Relaxed crystal structures

BaHoFe4O7 (C2), relaxed in r2SCAN+U:
{"group": "C2", "cell": {"a": 8.526, "b": 9.383, "c": 6.022, "beta": 132.37}, "sites": [["Ba", "2a", 0, 0, 0], ["Ho", "2b", 0, 0.7478, 0.5], ["Fe", "4c", 0.0232, 0.3538, 0.7464], ["Fe", "4c", 0.245, 0.6115, 0.2598], ["O", "2a", 0, 0.4782, 0], ["O", "2b", 0, 0.5031, 0.5], ["O", "2b", 0, 0.9842, 0.5], ["O", "4c", 0.1985, 0.2226, 0.4091], ["O", "4c", 0.2008, 0.7705, 0.0008]]}

FeVO4 (Cc), relaxed in HSE06:
{"group": "Cc", "cell": {"a": 5.814, "b": 9.277, "c": 5.571, "beta": 122.33}, "sites": [["Fe", "4a", 0.88, 0.8897, 0.76], ["V", "4a", 0.3829, 0.8796, 0.8081], ["O", "4a", 0.0418, 0.0316, 0.0565], ["O", "4a", 0.7325, 0.7231, 0.4396], ["O", "4a", 0.5104, 0.0184, 0.0462], ["O", "4a", 0.1726, 0.7134, 0.4]]}

Fe3SbAs2O12 (I41md), relaxed in r2SCAN+U:
{"group": "I4_1md", "cell": {"a": 6.4, "c": 18.019}, "sites": [["Fe", "4a", 0, 0, 0], ["Fe", "4a", 0, 0, 0.3316], ["Fe", "4a", 0, 0, 0.6621], ["As", "4a", 0, 0, 0.1731], ["As", "4a", 0, 0, 0.5021], ["Sb", "4a", 0, 0, 0.837], ["O", "8b", 0, 0.1834, 0.093], ["O", "8b", 0, 0.1911, 0.2444], ["O", "8b", 0, 0.1916, 0.4229], ["O", "8b", 0, 0.1906, 0.5753], ["O", "8b", 0, 0.2015, 0.7525], ["O", "8b", 0, 0.2004, 0.9176]]}

Fe3SbAs2O12 (P21/c), relaxed in r2SCAN+U:
{"group": "P2_1/c", "cell": {"a": 18.017, "b": 4.545, "c": 5.397, "beta": 123.44}, "sites": [["Fe", "2a", 0, 0, 0], ["Fe", "4e", 0.3243, 0.0093, -0.0207], ["As", "4e", 0.1628, -0.002, -0.0067], ["Sb", "2b", 0.5, 0, 0], ["O", "4e", 0.0565, 0.3313, 0.3025], ["O", "4e", 0.2075, 0.2834, 0.3042], ["O", "4e", 0.3827, 0.3105, 0.2974], ["O", "4e", 0.5531, 0.301, 0.3096], ["O", "4e", 0.7308, 0.328, 0.3177], ["O", "4e", 0.8826, 0.2842, 0.3191]]}

Fe3SbAs2O12 (P2/c), relaxed in r2SCAN+U:
{"group": "P2/c", "cell": {"a": 13.59, "b": 5.46, "c": 4.902, "beta": 87.66}, "sites": [["Sb", "2e", 0, 0.1754, 0.25], ["Fe", "4g", 0.1759, 0.6611, 0.2364], ["As", "4g", 0.3375, 0.1512, 0.2437], ["Fe", "2f", 0.5, 0.6566, 0.25], ["O", "4g", 0.0784, 0.1076, 0.5729], ["O", "4g", 0.0934, 0.3949, 0.0711], ["O", "4g", 0.4083, 0.1062, 0.5595], ["O", "4g", 0.4203, 0.3695, 0.0946], ["O", "4g", 0.2659, 0.1047, 0.9307], ["O", "4g", 0.2544, 0.368, 0.389]]}
